Relaxed structures from a DFT study of the aqueous cleavage of the Si-N bond of Si(NH2)3-NHSiF3 (a cluster model of silicon nitride) by F⁻; 3 further explicit waters

They can include metastable forms and fragments. Learned potentials proposed many of the starting structures.

The reactants' complex (4 F, 13 H, 4 N, 3 O and 2 Si atoms, charge -1, singlet), relaxed in B3LYP-D4 in a continuum of water:
26
pbc="F F F"
N 2.11 -0.102 1.081
Si 1.4 0.617 -0.313
N 1.953 2.238 -0.408
N 1.646 -0.525 -1.586
N -0.329 0.801 -0.208
Si -1.153 2.135 0.336
F -2.718 1.837 0.445
F -1.029 3.421 -0.603
F -0.738 2.68 1.782
F -1.756 -1.543 0.346
O 0.138 -2.909 -0.904
O -4.11 -1.034 -0.615
O -0.216 -1.246 2.506
H 2.668 -0.948 0.97
H 2.525 0.5 1.791
H 1.632 2.848 -1.158
H 2.926 2.443 -0.185
H 2.607 -0.814 -1.77
H 1.189 -0.323 -2.476
H -0.877 -0.081 -0.15
H -0.614 -2.466 -0.438
H 0.716 -2.151 -1.155
H -4.493 -1.884 -0.872
H -3.211 -1.258 -0.245
H 0.579 -0.854 2.079
H -0.84 -1.382 1.752

The products' complex (4 F, 13 H, 4 N, 3 O and 2 Si atoms, charge -1, singlet), relaxed in B3LYP-D4 in a continuum of water:
26
pbc="F F F"
N 1.366 0.366 -3.12
Si 0.751 0.327 -1.488
N -0.983 0.14 -1.204
N 0.784 -1.79 -1.697
N -1.159 0.385 1.722
Si -2.521 0.233 2.64
F -3.564 1.45 2.658
F -3.401 -1.01 2.16
F -2.189 0.012 4.186
F 0.586 2.055 -1.466
O 1.091 -1.679 1.516
O 1.726 0.178 -0.203
O 1.449 1.85 1.745
H 1.892 -0.411 -3.51
H 1.73 1.249 -3.469
H -1.447 -0.713 -1.508
H 1.379 -0.984 0.832
H 1.745 -2.117 -1.827
H -1.176 0.249 0.685
H -1.552 0.936 -1.487
H 0.257 -1.301 1.846
H 0.451 -2.226 -0.833
H -0.377 0.997 1.983
H 1.564 1.234 0.93
H 1.368 2.742 1.379
H 0.23 -2.17 -2.469

An intermediate (4 F, 13 H, 4 N, 3 O and 2 Si atoms, charge -1, singlet), relaxed in B3LYP-D4 in a continuum of water:
26
pbc="F F F"
N 1.996 -1.075 1.175
Si 0.518 -0.79 0.249
N -1.042 -1.491 0.683
N 0.655 0.142 -1.252
N 0.153 0.762 1.26
Si -1.216 1.652 1.448
F -0.987 2.959 2.351
F -2.435 0.884 2.156
F -1.912 2.232 0.119
F 0.861 -2.24 -0.708
O -3.23 -0.769 -0.951
O 3.993 0.524 0.057
O -1.572 0.446 -2.854
H 1.988 -0.776 2.149
H 2.375 -2.019 1.121
H -1.377 -1.297 1.625
H -1.116 -2.493 0.515
H 1.259 -0.276 -1.959
H 0.918 1.119 -1.131
H 1 1.277 1.504
H -2.776 -0.304 -1.688
H -2.472 -1.011 -0.353
H 3.267 -0.05 0.442
H 3.625 0.848 -0.778
H -0.776 0.342 -2.243
H -1.697 1.402 -2.939

A reactant or product on its own (3 F, 7 H, 4 N and 2 Si atoms, singlet), relaxed in B3LYP-D4 in a continuum of water:
16
pbc="F F F"
N 0.958 1.54 -1.154
Si -0.173 0.371 -0.635
N -1.023 1.132 0.652
N -0.908 -0.22 -2.062
N 0.402 -1.086 0.161
Si 0.631 -1.305 1.794
F -0.702 -1.359 2.674
F 1.518 -0.186 2.509
F 1.37 -2.691 2.084
H 1.45 2.126 -0.484
H 1.519 1.382 -1.987
H -1.227 2.128 0.588
H -1.792 0.649 1.112
H -1.236 0.429 -2.774
H -1.487 -1.055 -2.037
H 0.701 -1.854 -0.442
